Relaxed structures: CuIn2AsTe2

In CuIn2AsTe2, every Te atom was replaced by S or Se. Each began in the structure of CuIn2AsTe2, and the atoms and the lattice relaxed within its symmetry.

CuIn2AsTe2 (I-4m2), relaxed in PBEsol (our DFT code):
{"group": "I-4m2", "cell": {"a": 4.357, "c": 18.421}, "sites": [["As", "2c", 0, 0.5, 0.25], ["Cu", "2a", 0, 0, 0], ["In", "4e", 0, 0, 0.3313], ["Te", "4f", 0, 0.5, 0.5723]]}

CuIn2AsTe2 (I-4m2), relaxed in LDA (VASP):
{"group": "I-4m2", "cell": {"a": 4.318, "c": 18.266}, "sites": [["As", "2c", 0, 0.5, 0.25], ["Cu", "2a", 0, 0, 0], ["In", "4e", 0, 0, 0.3313], ["Te", "4f", 0, 0.5, 0.5722]]}

CuIn2AsTe2 (I-4m2), relaxed in vdW-DF2 (VASP):
{"group": "I-4m2", "cell": {"a": 4.582, "c": 19.34}, "sites": [["As", "2c", 0, 0.5, 0.25], ["Cu", "2a", 0, 0, 0], ["In", "4e", 0, 0, 0.3309], ["Te", "4f", 0, 0.5, 0.5738]]}

CuIn2AsTe2 (I-4m2), relaxed in r2SCAN+D3(BJ)-ATM (our DFT code):
{"group": "I-4m2", "cell": {"a": 4.363, "c": 18.496}, "sites": [["As", "2c", 0, 0.5, 0.25], ["Cu", "2a", 0, 0, 0], ["In", "4e", 0, 0, 0.3308], ["Te", "4f", 0, 0.5, 0.5736]]}

CuIn2AsS2 (I-4m2), relaxed in r2SCAN (our DFT code):
{"group": "I-4m2", "cell": {"a": 4.1, "c": 16.811}, "sites": [["As", "2c", 0, 0.5, 0.25], ["Cu", "2a", 0, 0, 0], ["In", "4e", 0, 0, 0.3449], ["S", "4f", 0, 0.5, 0.5676]]}

CuIn2AsS2 (I-4m2), relaxed in PBEsol (our DFT code):
{"group": "I-4m2", "cell": {"a": 4.071, "c": 16.726}, "sites": [["As", "2c", 0, 0.5, 0.25], ["Cu", "2a", 0, 0, 0], ["In", "4e", 0, 0, 0.3456], ["S", "4f", 0, 0.5, 0.5659]]}

CuIn2AsS2 (I-4m2), relaxed in LDA (VASP):
{"group": "I-4m2", "cell": {"a": 4.035, "c": 16.583}, "sites": [["As", "2c", 0, 0.5, 0.25], ["Cu", "2a", 0, 0, 0], ["In", "4e", 0, 0, 0.3456], ["S", "4f", 0, 0.5, 0.5656]]}

CuIn2AsS2 (I-4m2), relaxed in vdW-DF2 (VASP):
{"group": "I-4m2", "cell": {"a": 4.267, "c": 17.515}, "sites": [["As", "2c", 0, 0.5, 0.25], ["Cu", "2a", 0, 0, 0], ["In", "4e", 0, 0, 0.3446], ["S", "4f", 0, 0.5, 0.5682]]}

CuIn2AsS2 (I-4m2), relaxed in r2SCAN+D3(BJ)-ATM (our DFT code):
{"group": "I-4m2", "cell": {"a": 4.085, "c": 16.731}, "sites": [["As", "2c", 0, 0.5, 0.25], ["Cu", "2a", 0, 0, 0], ["In", "4e", 0, 0, 0.3451], ["S", "4f", 0, 0.5, 0.5674]]}

CuIn2AsSe2 (I-4m2), relaxed in vdW-DF2 (VASP):
{"group": "I-4m2", "cell": {"a": 4.401, "c": 18.264}, "sites": [["As", "2c", 0, 0.5, 0.25], ["Cu", "2a", 0, 0, 0], ["In", "4e", 0, 0, 0.3386], ["Se", "4f", 0, 0.5, 0.5707]]}

CuIn2AsSe2 (I-4m2), held on the lattice of CuIn2AsTe2, relaxed in r2SCAN (our DFT code):
{"group": "I-4m2", "cell": {"a": 4.383, "c": 18.575}, "sites": [["As", "2c", 0, 0.5, 0.25], ["Cu", "2a", 0, 0, 0], ["In", "4e", 0, 0, 0.3377], ["Se", "4f", 0, 0.5, 0.5733]]}

CuIn2AsSe2 (I-4m2), held on the lattice of CuIn2AsTe2, relaxed in PBEsol (our DFT code):
{"group": "I-4m2", "cell": {"a": 4.357, "c": 18.421}, "sites": [["As", "2c", 0, 0.5, 0.25], ["Cu", "2a", 0, 0, 0], ["In", "4e", 0, 0, 0.3386], ["Se", "4f", 0, 0.5, 0.5708]]}

CuIn2AsSe2 (I-4m2), held on the lattice of CuIn2AsTe2, relaxed in LDA (VASP):
{"group": "I-4m2", "cell": {"a": 4.318, "c": 18.264}, "sites": [["As", "2c", 0, 0.5, 0.25], ["Cu", "2a", 0, 0, 0], ["In", "4e", 0, 0, 0.3388], ["Se", "4f", 0, 0.5, 0.5703]]}

CuIn2AsSe2 (I-4m2), held on the lattice of CuIn2AsTe2, relaxed in vdW-DF2 (VASP):
{"group": "I-4m2", "cell": {"a": 4.582, "c": 19.34}, "sites": [["As", "2c", 0, 0.5, 0.25], ["Cu", "2a", 0, 0, 0], ["In", "4e", 0, 0, 0.3378], ["Se", "4f", 0, 0.5, 0.5728]]}
